Relaxed structures from a DFT study of the aqueous cleavage of the Si-N bond of Si(OH)3-NH2 (a cluster model of silicon nitride) by HCl; 3 further explicit waters, its parts already together

They can include metastable forms and fragments. Learned potentials proposed many of the starting structures.

The reactants' complex (1 Cl, 12 H, 1 N, 6 O and 1 Si atoms, singlet), relaxed in B3LYP-D4 in a continuum of water:
21
pbc="F F F"
O -2.642 -2.124 0.653
Si -1.379 -1.195 0.245
O -1.499 0.156 1.106
O 0.003 -2.011 0.261
N -1.63 -0.687 -1.502
Cl 0.79 1.218 -2.286
O 2.225 -0.77 -0.262
O 2.328 0.93 1.903
O 0.193 2.146 0.622
H -2.656 -3.067 0.433
H -0.885 0.932 0.96
H 0.891 -1.555 0.069
H -1.635 -1.485 -2.152
H -2.517 -0.185 -1.647
H 0.398 2.023 -0.338
H 2.37 -0.187 0.524
H 1.927 -0.152 -0.967
H 3.107 1.505 1.955
H 1.611 1.5 1.54
H -0.862 -0.044 -1.83
H -0.137 3.054 0.714

The products' complex (1 Cl, 12 H, 1 N, 6 O and 1 Si atoms, singlet), relaxed in B3LYP-D4 in a continuum of water:
21
pbc="F F F"
O -0.697 -1.461 0.102
Si 0.815 -1.817 0.378
O 1.659 -0.742 1.28
O 1.115 -3.235 1.163
N -1.636 0.672 1.416
Cl 1.827 -1.979 -1.484
O -1.356 -0.028 -2.022
O 0.91 1.835 0.826
O 0.569 1.881 -1.851
H -1.337 -0.236 0.927
H 1.462 0.218 1.137
H 0.7 -4.036 0.811
H -1.87 0.496 2.398
H -2.449 1.084 0.946
H -1.299 -0.576 -2.818
H -0.83 1.324 1.357
H -0.119 1.174 -1.977
H 1.434 2.587 1.137
H 0.843 1.928 -0.164
H -1.103 -0.633 -1.261
H 1.36 1.545 -2.3

An intermediate (1 Cl, 12 H, 1 N, 6 O and 1 Si atoms, singlet), relaxed in B3LYP-D4 in a continuum of water:
21
pbc="F F F"
O -1.662 -0.239 0.48
Si -0.478 0.506 1.371
O -0.432 0.31 3.008
O 0.592 1.531 0.628
N 0.684 -0.954 1.133
Cl -1.98 2.397 1.676
O 1.329 -1.541 -1.639
O -1.434 -1.634 -1.94
O 2.028 1.147 -1.745
H -2.495 0.254 0.425
H -0.962 0.943 3.516
H 0.311 2.459 0.607
H 1.576 -0.804 1.616
H 0.289 -1.816 1.525
H 1.595 -0.611 -1.82
H 0.918 -1.163 0.138
H 0.379 -1.588 -1.889
H 1.525 1.331 -0.921
H -1.805 -1.068 -2.633
H 1.586 1.672 -2.429
H -1.565 -1.132 -1.105
